Relaxed structures from a DFT study of gaseous YOBr; name: bromooxoyttrium

They can include metastable forms and fragments. An ion may have rearranged or come apart. Learned potentials proposed many of the starting structures.

The neutral form of YOBr (1 Br, 1 O and 1 Y atoms, singlet), relaxed in ωB97X-D3(BJ):
3
pbc="F F F"
Y -0.589 0.208 -0.431
O -0.905 -1.552 -0.291
Br 1.494 1.344 0.722

The cation of YOBr (1 Br, 1 O and 1 Y atoms, charge +1, doublet), relaxed in ωB97X-D3(BJ):
3
pbc="F F F"
Y -0.624 0.341 -0.514
O -0.728 -1.616 -0.136
Br 1.352 1.274 0.65

The anion of YOBr (1 Br, 1 O and 1 Y atoms, charge -1, doublet), relaxed in ωB97X-D3(BJ):
3
pbc="F F F"
Y -0.638 0.231 -0.475
O -0.892 -1.575 -0.269
Br 1.53 1.344 0.744
